Relaxed point defects in Ga9Se9Sb7 (P3)

Each is one defect in a periodic cell, named by the atoms that it adds and removes. Nearby atoms may have rearranged, and its site needn't be the most stable one. Unless it was free, the lattice is the bulk crystal's, which may come from another functional.

One interstitial Sb atom (Ga18Sb15Se18, charge -2, atomic moments summing to 0.5 μB), relaxed in r2SCAN+rVV10:
51
Lattice="-5.5649 -9.6387 0 -11.1299 0 0 0 0 -13.7091" pbc="T T T"
Ga -11.045 -2.102 -12.663
Ga -14.698 -8.574 -12.561
Ga -7.334 -8.63 -12.596
Ga -9.213 -5.424 -12.616
Ga -5.539 -5.432 -12.572
Ga -7.405 -2.195 -12.569
Ga -3.662 -2.222 -12.578
Ga -11.137 -8.617 -12.484
Ga -12.928 -5.483 -12.494
Se -11.045 -4.27 -11.504
Se -9.202 -7.554 -11.416
Se -5.507 -7.556 -11.39
Se -3.677 -4.362 -11.391
Se -7.391 -4.342 -11.406
Se -5.512 -1.169 -11.376
Se -9.226 -1.11 -11.371
Se -1.801 -1.143 -11.422
Se -12.852 -7.513 -11.13
Sb -11.687 -5.638 -8.48
Sb -5.819 -9.562 -8.206
Sb -6.598 -5.237 -7.867
Sb -9.693 -7.908 -7.79
Sb -3.271 -3.147 -7.813
Sb -7.041 -0.997 -7.567
Sb -10.26 -3.788 -6.591
Sb -2.425 -0.712 -6.53
Sb -5.633 -7.453 -6.282
Sb -13.204 -6.619 -6.306
Sb -5.677 -3.147 -6.164
Sb -9.598 -0.951 -6.225
Sb -8.324 -6.304 -5.883
Sb -11.369 -8.838 -5.703
Sb -12.868 -3.669 -5.455
Se -5.596 -7.55 -2.557
Se -9.226 -1.251 -2.609
Se -7.386 -4.382 -2.505
Se -1.848 -1.15 -2.51
Se -13.047 -7.659 -2.425
Se -9.304 -7.624 -2.434
Se -11.137 -4.437 -2.427
Se -3.679 -4.41 -2.421
Se -5.551 -1.167 -2.419
Ga -11.091 -2.214 -1.369
Ga -14.981 -8.781 -1.274
Ga -7.378 -8.658 -1.305
Ga -9.226 -5.461 -1.315
Ga -5.563 -5.47 -1.286
Ga -7.427 -2.249 -1.292
Ga -3.676 -2.245 -1.289
Ga -11.179 -8.662 -1.219
Ga -12.987 -5.542 -1.222

One interstitial Se atom (Ga18Sb14Se19, charge +2), loosely relaxed in r2SCAN+rVV10:
51
Lattice="-5.5649 -9.6387 0 -11.1299 0 0 0 0 -13.7091" pbc="T T T"
Ga -13.04 -5.262 -12.467
Ga -9.315 -5.21 -12.45
Ga -14.854 -8.483 -12.369
Ga -11.149 -8.471 -12.414
Ga -7.46 -8.49 -12.419
Ga -5.622 -5.234 -12.444
Ga -3.732 -2.055 -12.44
Ga -11.182 -2.015 -12.432
Ga -7.45 -2.034 -12.416
Se -9.296 -7.354 -11.279
Se -5.607 -7.394 -11.276
Se -11.197 -4.17 -11.288
Se -3.753 -4.198 -11.26
Se -12.99 -7.388 -11.208
Se -7.463 -4.172 -11.23
Se -9.313 -0.992 -11.214
Se -5.576 -0.976 -11.242
Se -1.901 -0.972 -11.216
Sb -5.883 -5.577 -8.19
Sb -9.431 -8.819 -7.972
Sb -13.425 -7.086 -7.668
Sb -10.232 -4.143 -7.664
Sb -3.025 -2.94 -7.7
Sb -7.035 -1.598 -7.699
Sb -11.022 -0.236 -7.614
Sb -8.405 -6.296 -6.969
Sb -11.731 -8.925 -6.205
Sb -4.907 -7.429 -6.176
Sb -5.443 -3.522 -6.167
Sb -12.581 -4.825 -6.132
Sb -9.342 -1.979 -5.96
Sb -2.283 -0.683 -6.04
Se -7.222 -6.86 -4.761
Se -13.02 -7.401 -2.36
Se -11.178 -4.155 -2.355
Se -7.466 -4.16 -2.37
Se -3.759 -4.172 -2.378
Se -9.313 -7.372 -2.302
Se -5.596 -0.963 -2.323
Se -9.303 -0.948 -2.3
Se -1.892 -0.949 -2.341
Se -5.568 -7.413 -2.209
Ga -11.176 -8.454 -1.156
Ga -13.038 -5.252 -1.202
Ga -9.318 -5.207 -1.173
Ga -5.622 -5.205 -1.165
Ga -11.178 -2.019 -1.153
Ga -3.734 -2.047 -1.165
Ga -14.816 -8.475 -1.094
Ga -7.476 -8.475 -1.124
Ga -7.448 -2.051 -1.142

One interstitial Se atom (Ga18Sb14Se19, charge -2), loosely relaxed in r2SCAN+rVV10:
51
Lattice="-5.5649 -9.6387 0 -11.1299 0 0 0 0 -13.7091" pbc="T T T"
Ga -11.134 -8.572 -12.529
Ga -13.03 -5.371 -12.507
Ga -9.306 -5.315 -12.534
Ga -14.904 -8.583 -12.378
Ga -7.406 -8.596 -12.373
Ga -5.617 -5.363 -12.436
Ga -11.181 -2.09 -12.364
Ga -7.445 -2.119 -12.439
Ga -3.719 -2.147 -12.428
Se -12.974 -7.514 -11.322
Se -9.311 -7.446 -11.344
Se -11.178 -4.305 -11.317
Se -7.474 -4.263 -11.277
Se -3.738 -4.309 -11.282
Se -5.569 -1.047 -11.285
Se -5.593 -7.468 -11.181
Se -9.279 -1.079 -11.188
Se -1.917 -1.07 -11.146
Sb -7.148 -1.505 -7.955
Sb -6.19 -5.475 -7.925
Sb -3.132 -2.691 -7.933
Sb -16.614 -9.635 -7.783
Sb -9.461 -8.247 -7.723
Sb -13.455 -6.83 -7.725
Sb -10.297 -4.121 -7.674
Sb -5.469 -3.212 -6.332
Sb -11.871 -8.758 -6.177
Sb -4.728 -7.326 -6.231
Sb -9.411 -1.827 -6.212
Sb -2.309 -0.529 -6.242
Sb -8.64 -5.971 -6.126
Sb -12.648 -4.634 -6.034
Se -11.07 -6.459 -4.618
Se -13.063 -7.531 -2.355
Se -7.438 -4.257 -2.383
Se -3.756 -4.28 -2.359
Se -5.581 -1.088 -2.376
Se -9.225 -7.534 -2.336
Se -5.592 -7.51 -2.311
Se -11.172 -4.206 -2.347
Se -1.864 -1.061 -2.31
Se -9.322 -1.047 -2.29
Ga -11.147 -8.566 -1.239
Ga -13.013 -5.369 -1.224
Ga -5.611 -5.357 -1.164
Ga -9.312 -5.344 -1.246
Ga -7.447 -2.128 -1.166
Ga -3.722 -2.141 -1.158
Ga -14.884 -8.559 -1.083
Ga -7.422 -8.576 -1.077
Ga -11.16 -2.123 -1.075

One interstitial Se atom (Ga18Sb14Se19, charge -4), loosely relaxed in r2SCAN+rVV10:
51
Lattice="-5.5649 -9.6387 0 -11.1299 0 0 0 0 -13.7091" pbc="T T T"
Ga -11.345 -8.376 -12.636
Ga -9.431 -5.257 -12.566
Ga -13.172 -4.777 -12.583
Ga -14.885 -8.459 -12.475
Ga -7.49 -8.598 -12.381
Ga -7.47 -2.075 -12.437
Ga -5.612 -5.287 -12.347
Ga -3.824 -2.208 -12.3
Ga -11.202 -2.127 -12.336
Se -9.411 -7.42 -11.437
Se -13.102 -7.238 -11.421
Se -7.558 -4.24 -11.316
Se -9.304 -0.962 -11.265
Se -5.676 -0.864 -11.338
Se -5.65 -7.483 -11.238
Se -11.118 -4.243 -11.154
Se -1.95 -1.065 -11.149
Se -4.032 -4.17 -10.885
Sb -6.125 -5.494 -7.96
Sb -7.15 -1.557 -8.023
Sb -3.04 -2.644 -7.871
Sb -9.36 -8.251 -7.812
Sb -13.428 -6.821 -7.761
Sb -16.565 -9.62 -7.732
Sb -10.285 -4.061 -7.627
Sb -5.443 -3.213 -6.364
Sb -11.801 -8.786 -6.279
Sb -4.669 -7.299 -6.202
Sb -8.616 -5.983 -6.16
Sb -9.34 -1.794 -6.158
Sb -2.267 -0.46 -6.174
Sb -12.604 -4.692 -5.976
Se -10.999 -6.534 -4.696
Se -13.12 -7.772 -2.681
Se -11.071 -4.182 -2.505
Se -9.251 -7.578 -2.302
Se -5.644 -7.542 -2.269
Se -3.599 -4.467 -2.272
Se -7.35 -4.322 -2.318
Se -5.497 -1.237 -2.32
Se -9.333 -1.127 -2.254
Se -1.888 -1.16 -2.207
Ga -11.267 -8.615 -1.343
Ga -9.335 -5.343 -1.278
Ga -14.838 -8.591 -1.189
Ga -12.629 -5.712 -1.153
Ga -7.419 -2.172 -1.157
Ga -7.463 -8.643 -1.062
Ga -5.497 -5.39 -1.088
Ga -3.668 -2.379 -1.022
Ga -11.159 -2.262 -1.046

One interstitial Se atom (Ga18Sb14Se19, charge +1, atomic moments summing to 0.5 μB), loosely relaxed in r2SCAN+rVV10:
51
Lattice="-5.5649 -9.6387 0 -11.1299 0 0 0 0 -13.7091" pbc="T T T"
Ga -13.051 -5.271 -12.454
Ga -9.327 -5.216 -12.456
Ga -14.875 -8.496 -12.39
Ga -11.185 -8.48 -12.423
Ga -7.489 -8.498 -12.426
Ga -5.633 -5.263 -12.428
Ga -3.75 -2.063 -12.426
Ga -11.184 -2.025 -12.412
Ga -7.459 -2.036 -12.409
Se -9.331 -7.356 -11.286
Se -5.626 -7.425 -11.266
Se -11.205 -4.188 -11.276
Se -3.765 -4.21 -11.251
Se -13.02 -7.399 -11.231
Se -7.477 -4.18 -11.228
Se -9.313 -0.993 -11.204
Se -5.588 -0.975 -11.232
Se -1.913 -0.983 -11.215
Sb -5.782 -5.563 -8.166
Sb -9.397 -8.821 -8.024
Sb -7.039 -1.551 -7.755
Sb -10.235 -4.106 -7.676
Sb -2.929 -2.927 -7.693
Sb -13.313 -7.013 -7.628
Sb -10.966 -0.17 -7.598
Sb -8.37 -6.276 -7.076
Sb -11.657 -8.934 -6.213
Sb -5.41 -3.445 -6.222
Sb -4.815 -7.386 -6.109
Sb -2.248 -0.631 -6.062
Sb -12.505 -4.776 -6.028
Sb -9.292 -1.968 -5.971
Se -7.336 -6.845 -4.861
Se -13.044 -7.412 -2.352
Se -7.478 -4.168 -2.355
Se -3.773 -4.194 -2.353
Se -9.363 -7.396 -2.297
Se -11.192 -4.165 -2.334
Se -9.321 -0.965 -2.3
Se -5.617 -0.981 -2.329
Se -1.907 -0.98 -2.327
Se -5.596 -7.428 -2.246
Ga -13.049 -5.268 -1.176
Ga -9.33 -5.232 -1.169
Ga -5.639 -5.241 -1.155
Ga -3.764 -2.061 -1.153
Ga -14.853 -8.483 -1.102
Ga -11.208 -8.481 -1.142
Ga -7.504 -8.487 -1.142
Ga -7.463 -2.056 -1.135
Ga -11.184 -2.032 -1.133

Ga in place of one Sb atom (Ga19Sb13Se18, charge -4), loosely relaxed in r2SCAN+rVV10:
50
Lattice="-5.5649 -9.6387 0 -11.1299 0 0 0 0 -13.7091" pbc="T T T"
Ga -5.581 -5.19 -12.963
Ga -15.079 -8.51 -12.543
Ga -7.626 -8.518 -12.515
Ga -13.167 -5.319 -12.479
Ga -9.449 -5.258 -12.529
Ga -7.624 -2.093 -12.539
Ga -11.4 -8.51 -12.446
Ga -11.402 -2.088 -12.388
Ga -3.907 -1.993 -12.392
Se -5.78 -7.33 -11.48
Se -7.506 -4.264 -11.456
Se -9.498 -7.414 -11.337
Se -3.874 -4.188 -11.275
Se -9.479 -1.021 -11.333
Se -13.256 -7.473 -11.242
Se -11.282 -4.249 -11.243
Se -5.841 -0.99 -11.221
Se -2.034 -0.92 -11.149
Sb -5.803 -5.753 -7.647
Sb -9.717 -4.285 -7.577
Sb -2.572 -2.917 -7.611
Sb -10.504 -0.139 -7.558
Sb -9.028 -8.421 -7.503
Sb -12.93 -7.037 -7.394
Sb -6.522 -1.574 -7.227
Ga -4.898 -3.559 -6.29
Sb -8.11 -6.137 -5.972
Sb -1.784 -0.654 -6.007
Sb -15.379 -7.461 -5.869
Sb -12.11 -4.683 -5.934
Sb -9.032 -2.05 -5.877
Sb -11.311 -8.847 -5.747
Se -4.126 -4.406 -4.172
Se -13.247 -7.504 -2.401
Se -5.866 -7.467 -2.392
Se -7.593 -4.246 -2.409
Se -5.875 -0.954 -2.366
Se -9.547 -7.451 -2.336
Se -11.492 -4.277 -2.255
Se -2.251 -1.161 -2.274
Se -9.636 -1.074 -2.312
Ga -4.682 -4.521 -1.665
Ga -15.173 -8.507 -1.267
Ga -7.696 -2.144 -1.268
Ga -7.65 -8.571 -1.235
Ga -11.431 -8.501 -1.168
Ga -13.53 -5.364 -1.198
Ga -9.463 -5.253 -1.246
Ga -4.182 -2.219 -1.089
Ga -11.49 -2.142 -1.111

Ga in place of one Sb atom (Ga19Sb13Se18, charge -3, atomic moments summing to 0.6 μB), loosely relaxed in r2SCAN+rVV10:
50
Lattice="-5.5649 -9.6387 0 -11.1299 0 0 0 0 -13.7091" pbc="T T T"
Ga -5.682 -5.181 -12.708
Ga -3.911 -2.078 -12.648
Ga -7.641 -2.043 -12.555
Ga -15.069 -8.464 -12.539
Ga -11.387 -8.467 -12.497
Ga -7.644 -8.449 -12.484
Ga -13.187 -5.264 -12.531
Ga -9.515 -5.22 -12.497
Ga -11.369 -2.032 -12.426
Se -5.775 -7.336 -11.393
Se -7.587 -4.196 -11.399
Se -5.776 -0.992 -11.373
Se -13.236 -7.426 -11.292
Se -9.522 -7.375 -11.315
Se -3.915 -4.161 -11.294
Se -9.468 -0.965 -11.325
Se -2.084 -0.929 -11.279
Se -11.331 -4.172 -11.24
Sb -8.916 -8.541 -7.505
Sb -12.871 -7.167 -7.473
Sb -9.651 -4.444 -7.546
Sb -2.529 -3.027 -7.537
Sb -10.453 -0.249 -7.539
Sb -5.691 -5.777 -7.432
Sb -6.454 -1.691 -7.285
Ga -4.816 -3.554 -6.128
Sb -12.05 -4.863 -5.951
Sb -1.706 -0.764 -5.968
Sb -15.245 -7.654 -5.869
Sb -8.074 -6.279 -5.9
Sb -8.944 -2.172 -5.902
Sb -11.253 -8.965 -5.828
Se -4.221 -3.958 -3.779
Se -13.242 -7.409 -2.422
Se -9.549 -7.371 -2.371
Se -5.81 -7.35 -2.397
Se -7.653 -4.204 -2.385
Se -9.62 -0.995 -2.383
Se -5.891 -0.924 -2.422
Se -11.539 -4.187 -2.286
Se -2.186 -0.998 -2.29
Ga -5.232 -4.984 -1.477
Ga -4.126 -2.436 -1.46
Ga -15.103 -8.47 -1.268
Ga -13.673 -5.215 -1.25
Ga -7.703 -2.059 -1.279
Ga -11.416 -8.458 -1.215
Ga -7.679 -8.435 -1.202
Ga -9.564 -5.203 -1.219
Ga -11.457 -2.055 -1.147

Ga in place of one Se atom (Ga19Sb14Se17, charge +1), loosely relaxed in r2SCAN+rVV10:
50
Lattice="-5.5649 -9.6387 0 -11.1299 0 0 0 0 -13.7091" pbc="T T T"
Ga -7.341 -8.679 -12.461
Ga -14.578 -8.452 -12.504
Ga -11.353 -8.424 -12.52
Ga -12.958 -5.772 -12.526
Ga -9.195 -5.388 -12.517
Ga -5.531 -5.388 -12.466
Ga -3.578 -2.279 -12.492
Ga -7.357 -2.205 -12.495
Ga -11.076 -2.219 -12.446
Se -9.289 -7.553 -11.396
Se -11.139 -4.477 -11.367
Se -5.48 -1.059 -11.433
Se -5.434 -7.544 -11.304
Se -3.592 -4.449 -11.318
Se -7.38 -4.314 -11.264
Se -9.154 -1.016 -11.329
Se -1.786 -1.162 -11.239
Ga -12.193 -8.657 -9.556
Sb -5.811 -9.402 -7.759
Sb -10.505 -3.841 -7.773
Sb -3.43 -2.534 -7.793
Sb -9.84 -8.036 -7.693
Sb -13.72 -6.698 -7.689
Sb -6.56 -5.296 -7.701
Sb -7.394 -1.124 -7.556
Sb -8.98 -5.745 -6.163
Sb -12.896 -4.356 -6.228
Sb -2.63 -0.265 -6.194
Sb -4.981 -7.173 -6.136
Sb -5.727 -3.034 -6.099
Sb -9.85 -1.604 -6.106
Sb -12.13 -8.489 -5.995
Se -12.964 -7.533 -2.566
Se -7.365 -4.335 -2.452
Se -9.22 -7.567 -2.361
Se -11.075 -4.331 -2.381
Se -3.679 -4.347 -2.419
Se -5.496 -1.118 -2.361
Se -1.78 -1.144 -2.392
Se -5.537 -7.553 -2.342
Se -9.216 -1.117 -2.347
Ga -11.171 -8.569 -1.272
Ga -12.955 -5.459 -1.262
Ga -7.373 -8.66 -1.179
Ga -14.739 -8.578 -1.243
Ga -9.198 -5.394 -1.233
Ga -5.542 -5.387 -1.201
Ga -11.072 -2.203 -1.175
Ga -7.357 -2.223 -1.216
Ga -3.632 -2.224 -1.218

Ga in place of one Se atom (Ga19Sb14Se17, charge +3), loosely relaxed in r2SCAN+rVV10:
50
Lattice="-5.5649 -9.6387 0 -11.1299 0 0 0 0 -13.7091" pbc="T T T"
Ga -12.948 -5.331 -12.656
Ga -11.318 -8.548 -12.585
Ga -14.551 -8.534 -12.542
Ga -9.25 -5.349 -12.499
Ga -5.579 -5.344 -12.46
Ga -7.403 -2.2 -12.471
Ga -3.698 -2.046 -12.474
Ga -7.44 -8.602 -12.428
Ga -11.141 -2.096 -12.429
Se -9.408 -7.501 -11.365
Se -5.406 -7.514 -11.3
Se -11.163 -4.351 -11.322
Se -3.648 -4.321 -11.308
Se -9.202 -1.02 -11.287
Se -5.597 -1.014 -11.322
Se -7.422 -4.311 -11.226
Se -1.857 -1.062 -11.196
Ga -13.925 -6.818 -10.344
Sb -9.449 -8.328 -7.678
Sb -10.285 -4.172 -7.668
Sb -3.213 -2.759 -7.672
Sb -7.159 -1.51 -7.715
Sb -6.353 -5.541 -7.586
Sb -11.127 -0.086 -7.639
Sb -13.535 -6.94 -7.518
Sb -11.857 -8.881 -6.208
Sb -12.689 -4.586 -6.153
Sb -4.803 -7.451 -6.073
Sb -8.755 -6.047 -6.064
Sb -9.495 -1.917 -6.072
Sb -2.361 -0.548 -6.052
Sb -5.544 -3.252 -6.037
Se -13.001 -7.505 -2.595
Se -9.253 -7.507 -2.358
Se -11.107 -4.255 -2.397
Se -7.416 -4.295 -2.437
Se -3.729 -4.265 -2.408
Se -5.564 -1.103 -2.395
Se -5.572 -7.483 -2.343
Se -9.277 -1.077 -2.35
Se -1.838 -1.065 -2.344
Ga -12.985 -5.41 -1.397
Ga -11.194 -8.552 -1.345
Ga -14.79 -8.542 -1.281
Ga -7.405 -8.571 -1.161
Ga -9.254 -5.338 -1.222
Ga -5.587 -5.326 -1.19
Ga -7.422 -2.186 -1.204
Ga -11.128 -2.139 -1.157
Ga -3.7 -2.142 -1.208

Ga in place of one Se atom (Ga19Sb14Se17, charge -1), relaxed in r2SCAN+rVV10:
50
Lattice="-5.5649 -9.6387 0 -11.1299 0 0 0 0 -13.7091" pbc="T T T"
Ga -14.81 -8.474 -12.513
Ga -5.898 -5.438 -12.459
Ga -8.442 -5.061 -12.467
Ga -7.635 -2.393 -12.451
Ga -3.777 -2.209 -12.486
Ga -7.41 -8.619 -12.419
Ga -11.075 -8.547 -12.45
Ga -12.959 -5.32 -12.441
Ga -11.151 -2.108 -12.438
Se -9.191 -7.369 -11.353
Se -10.934 -4.286 -11.412
Se -5.651 -1.155 -11.355
Se -5.528 -7.56 -11.275
Se -12.931 -7.473 -11.296
Se -3.856 -4.351 -11.335
Se -1.937 -1.136 -11.261
Se -9.327 -0.945 -11.31
Ga -8.096 -3.46 -9.979
Sb -6.477 -5.57 -7.918
Sb -9.692 -8.369 -7.752
Sb -0.114 -0.1 -7.822
Sb -13.556 -6.904 -7.681
Sb -10.466 -4.227 -7.735
Sb -3.226 -2.826 -7.748
Sb -7.255 -1.373 -7.729
Sb -4.887 -7.44 -6.257
Sb -5.669 -3.329 -6.255
Sb -8.78 -6.083 -6.227
Sb -9.642 -1.931 -6.183
Sb -2.467 -0.533 -6.161
Sb -12.01 -8.765 -6.039
Sb -12.814 -4.65 -6.039
Se -7.313 -4.224 -2.521
Se -5.547 -7.498 -2.403
Se -12.919 -7.443 -2.373
Se -3.63 -4.275 -2.422
Se -1.833 -1.059 -2.372
Se -9.253 -1.017 -2.388
Se -5.523 -1.025 -2.386
Se -9.206 -7.438 -2.301
Se -11.022 -4.252 -2.282
Ga -7.369 -8.572 -1.151
Ga -14.802 -8.513 -1.224
Ga -11.074 -8.538 -1.172
Ga -12.929 -5.306 -1.17
Ga -5.516 -5.333 -1.198
Ga -3.691 -2.151 -1.212
Ga -11.101 -2.077 -1.16
Ga -7.397 -2.141 -1.207
Ga -9.075 -5.252 -1.131

Ga in place of one Se atom (Ga19Sb14Se17, charge -3), loosely relaxed in r2SCAN+rVV10:
50
Lattice="-5.5649 -9.6387 0 -11.1299 0 0 0 0 -13.7091" pbc="T T T"
Ga -11.124 -8.55 -12.526
Ga -13.036 -5.401 -12.451
Ga -9.265 -5.329 -12.503
Ga -3.711 -2.2 -12.487
Ga -7.443 -2.132 -12.49
Ga -11.151 -2.121 -12.43
Ga -7.127 -8.439 -12.256
Ga -5.641 -5.726 -12.166
Ga -15.212 -8.39 -12.106
Se -9.295 -7.468 -11.383
Se -11.158 -4.305 -11.359
Se -12.937 -7.539 -11.315
Se -3.719 -4.295 -11.288
Se -7.481 -4.219 -11.29
Se -9.265 -1.113 -11.283
Se -5.553 -1.064 -11.347
Se -1.908 -1.123 -11.283
Ga -5.669 -7.506 -10.439
Sb -5.535 -9.487 -8.048
Sb -6.235 -5.489 -8.014
Sb -9.617 -8.331 -7.892
Sb -10.337 -4.085 -7.768
Sb -3.104 -2.738 -7.786
Sb -7.158 -1.311 -7.794
Sb -13.453 -6.785 -7.688
Sb -8.635 -6.04 -6.428
Sb -4.794 -7.325 -6.299
Sb -2.306 -0.412 -6.33
Sb -11.893 -8.73 -6.156
Sb -5.518 -3.115 -6.219
Sb -9.511 -1.82 -6.226
Sb -12.664 -4.525 -6.1
Se -9.276 -7.5 -2.377
Se -11.164 -4.268 -2.361
Se -7.418 -4.281 -2.38
Se -5.583 -1.076 -2.411
Se -1.879 -1.065 -2.352
Se -13.073 -7.515 -2.303
Se -5.61 -7.494 -2.282
Se -3.775 -4.33 -2.337
Se -9.317 -0.994 -2.28
Ga -11.151 -8.566 -1.229
Ga -13.028 -5.361 -1.168
Ga -9.283 -5.341 -1.221
Ga -3.734 -2.17 -1.206
Ga -11.162 -2.125 -1.152
Ga -7.446 -2.138 -1.206
Ga -7.447 -8.576 -1.014
Ga -5.632 -5.384 -0.966
Ga -14.945 -8.518 -0.905

Ga in place of one Se atom (Ga19Sb14Se17, charge -2, atomic moments summing to 0.6 μB), relaxed in r2SCAN+rVV10:
50
Lattice="-5.5649 -9.6387 0 -11.1299 0 0 0 0 -13.7091" pbc="T T T"
Ga -14.818 -8.461 -12.516
Ga -11.078 -8.452 -12.5
Ga -12.974 -5.237 -12.514
Ga -7.414 -8.468 -12.416
Ga -8.898 -4.972 -12.42
Ga -3.749 -2.081 -12.441
Ga -11.143 -1.989 -12.445
Ga -7.577 -2.352 -12.312
Ga -5.928 -5.191 -12.231
Se -12.941 -7.389 -11.355
Se -11.095 -4.164 -11.391
Se -5.509 -7.464 -11.295
Se -9.243 -7.284 -11.345
Se -3.714 -4.236 -11.332
Se -5.588 -0.961 -11.342
Se -1.903 -0.985 -11.265
Se -9.307 -0.897 -11.289
Ga -7.347 -4.076 -10.437
Sb -6.409 -5.772 -7.896
Sb -7.221 -1.597 -7.884
Sb -9.594 -8.561 -7.782
Sb -10.437 -4.451 -7.771
Sb -11.19 -0.246 -7.751
Sb -13.583 -7.1 -7.686
Sb -3.17 -2.979 -7.749
Sb -5.643 -3.477 -6.297
Sb -8.75 -6.273 -6.235
Sb -9.55 -2.159 -6.245
Sb -11.967 -8.979 -6.147
Sb -4.814 -7.653 -6.121
Sb -12.773 -4.847 -6.077
Sb -2.425 -0.715 -6.127
Se -12.968 -7.385 -2.43
Se -9.249 -7.373 -2.357
Se -7.387 -4.151 -2.421
Se -11.11 -4.149 -2.356
Se -9.274 -0.951 -2.391
Se -5.587 -7.359 -2.321
Se -3.744 -4.189 -2.341
Se -5.574 -0.981 -2.345
Se -1.866 -0.961 -2.348
Ga -11.115 -8.457 -1.217
Ga -14.832 -8.447 -1.226
Ga -12.985 -5.247 -1.225
Ga -9.21 -5.199 -1.151
Ga -3.719 -2.054 -1.16
Ga -11.123 -2.001 -1.171
Ga -7.421 -8.466 -1.143
Ga -7.449 -2.06 -1.086
Ga -5.626 -5.222 -1.016

Sb in place of one Ga atom (Ga17Sb15Se18, charge +2), loosely relaxed in r2SCAN+rVV10:
50
Lattice="-5.5649 -9.6387 0 -11.1299 0 0 0 0 -13.7091" pbc="T T T"
Sb -3.529 -2.044 -12.592
Ga -11.078 -8.506 -12.513
Ga -12.922 -5.349 -12.523
Ga -9.23 -5.314 -12.482
Ga -5.558 -5.303 -12.534
Ga -7.382 -2.121 -12.548
Ga -14.791 -8.532 -12.432
Ga -7.322 -8.557 -12.275
Ga -11.091 -2.054 -12.277
Se -12.91 -7.464 -11.293
Se -9.25 -7.443 -11.27
Se -11.107 -4.285 -11.282
Se -3.667 -4.278 -11.298
Se -7.38 -4.223 -11.311
Se -5.519 -1.036 -11.294
Se -5.464 -7.377 -11.231
Se -9.132 -1.033 -11.236
Se -1.611 -0.922 -10.783
Sb -0.178 -0.089 -7.978
Sb -6.46 -5.486 -7.754
Sb -7.12 -1.406 -7.716
Sb -9.639 -8.27 -7.616
Sb -13.512 -6.921 -7.601
Sb -10.39 -4.282 -7.643
Sb -3.242 -2.836 -7.62
Sb -4.906 -7.479 -6.355
Sb -9.63 -1.841 -6.369
Sb -2.38 -0.508 -6.186
Sb -5.634 -3.297 -6.076
Sb -11.985 -8.825 -6.024
Sb -8.724 -6.04 -6.032
Sb -12.75 -4.642 -6.021
Se -3.722 -4.421 -2.577
Se -5.678 -1.001 -2.572
Se -13.002 -7.491 -2.399
Se -7.433 -4.27 -2.437
Se -5.615 -7.553 -2.307
Se -9.225 -7.514 -2.306
Se -11.124 -4.218 -2.311
Se -9.37 -1.052 -2.32
Se -1.869 -1.081 -2.312
Ga -3.875 -2.242 -1.586
Ga -5.591 -5.354 -1.262
Ga -7.451 -2.125 -1.276
Ga -14.84 -8.55 -1.154
Ga -11.136 -8.567 -1.243
Ga -12.995 -5.347 -1.245
Ga -9.259 -5.334 -1.195
Ga -7.434 -8.619 -1.037
Ga -11.175 -2.116 -1.036

Sb in place of one Ga atom (Ga17Sb15Se18, charge -2), loosely relaxed in r2SCAN+rVV10:
50
Lattice="-5.5649 -9.6387 0 -11.1299 0 0 0 0 -13.7091" pbc="T T T"
Ga -9.402 -5.25 -12.763
Ga -11.159 -8.565 -12.585
Ga -12.963 -5.393 -12.605
Ga -7.567 -2.053 -12.65
Ga -14.865 -8.62 -12.545
Ga -5.557 -5.305 -12.538
Ga -7.434 -8.576 -12.383
Ga -3.689 -2.089 -12.449
Ga -11.357 -1.997 -12.054
Se -9.335 -7.366 -11.458
Se -7.508 -4.236 -11.527
Se -13.007 -7.543 -11.362
Se -5.652 -1.071 -11.402
Se -5.546 -7.443 -11.32
Se -11.141 -4.344 -11.252
Se -3.688 -4.274 -11.348
Se -9.269 -1.018 -11.167
Se -2.087 -0.916 -10.932
Sb -3.284 -2.736 -7.66
Sb -13.544 -6.935 -7.584
Sb -6.401 -5.523 -7.576
Sb -10.357 -4.218 -7.596
Sb -0.04 -0.029 -7.579
Sb -9.592 -8.25 -7.532
Sb -7.192 -1.378 -7.514
Sb -4.787 -7.39 -5.98
Sb -12.806 -4.593 -6.049
Sb -5.578 -3.262 -5.956
Sb -9.611 -1.938 -5.977
Sb -2.433 -0.518 -5.999
Sb -11.957 -8.737 -5.882
Sb -8.763 -5.995 -5.904
Se -10.95 -4.765 -3.21
Se -9.058 -0.826 -2.798
Se -9.098 -7.685 -2.373
Se -7.338 -4.239 -2.446
Se -3.613 -4.201 -2.382
Se -5.459 -1.073 -2.411
Se -5.53 -7.465 -2.308
Se -12.947 -7.35 -2.324
Se -1.593 -1.152 -2.274
Ga -9.335 -5.349 -1.548
Ga -7.538 -2.011 -1.408
Ga -14.732 -8.62 -1.29
Ga -11.116 -8.553 -1.3
Ga -12.666 -5.009 -1.313
Ga -5.484 -5.282 -1.236
Ga -3.595 -2.071 -1.184
Ga -7.285 -8.656 -1.091
Sb -11.169 -2.679 -0.792
